Relaxed point defects in Hf4Ni3Pd9 (P-6m2)

Each is one defect in a periodic cell, named by the atoms that it adds and removes. Nearby atoms may have rearranged, and its site needn't be the most stable one. Unless it was free, the lattice is the bulk crystal's, which may come from another functional.

One Ni vacancy (Hf12Ni8Pd27), relaxed in r2SCAN:
47
Lattice="8.3254 4.8067 0 -8.3254 4.8067 0 27.7514 0 9.0292" pbc="T T T"
Ni 1.398 0.843 0.001
Ni -2.746 3.041 -0.001
Hf -5.573 3.226 0
Hf -0.003 3.206 0
Ni 2.744 3.175 -0.001
Hf 5.52 3.213 0
Ni 6.879 5.603 0.001
Ni -1.231 5.664 0.001
Ni 0.002 7.946 0.001
Hf 2.777 4.81 2.124
Hf 8.322 4.804 2.129
Hf 13.879 4.805 2.074
Pd 4.151 2.38 2.172
Pd 6.936 2.388 2.179
Pd 9.698 2.405 2.198
Pd 0.007 4.82 2.194
Pd 5.544 4.819 2.196
Pd 11.109 4.825 2.178
Pd 4.177 7.22 2.173
Pd 6.931 7.2 2.196
Pd 9.736 7.195 2.193
Pd 11.101 1.627 4.508
Hf 13.871 1.605 4.513
Pd 16.645 1.621 4.53
Pd 9.72 4.002 4.536
Pd 12.469 4.002 4.499
Pd 15.27 4.001 4.493
Pd 18.017 3.993 4.521
Hf 11.096 6.412 4.517
Pd 13.872 6.43 4.506
Hf 16.646 6.412 4.515
Pd 12.5 8.805 4.515
Pd 15.243 8.805 4.524
Pd 20.8 2.403 6.833
Pd 16.642 4.819 6.831
Pd 27.757 4.818 6.833
Pd 18.031 7.197 6.835
Pd 20.838 7.197 6.837
Pd 18.037 2.386 6.856
Pd 23.601 2.413 6.851
Hf 13.877 4.811 6.9
Hf 19.424 4.803 6.906
Pd 22.216 4.828 6.858
Pd 23.577 7.193 6.852
Hf 24.979 4.805 6.956
Ni 31.972 5.639 9.028
Ni 29.114 5.661 9.028
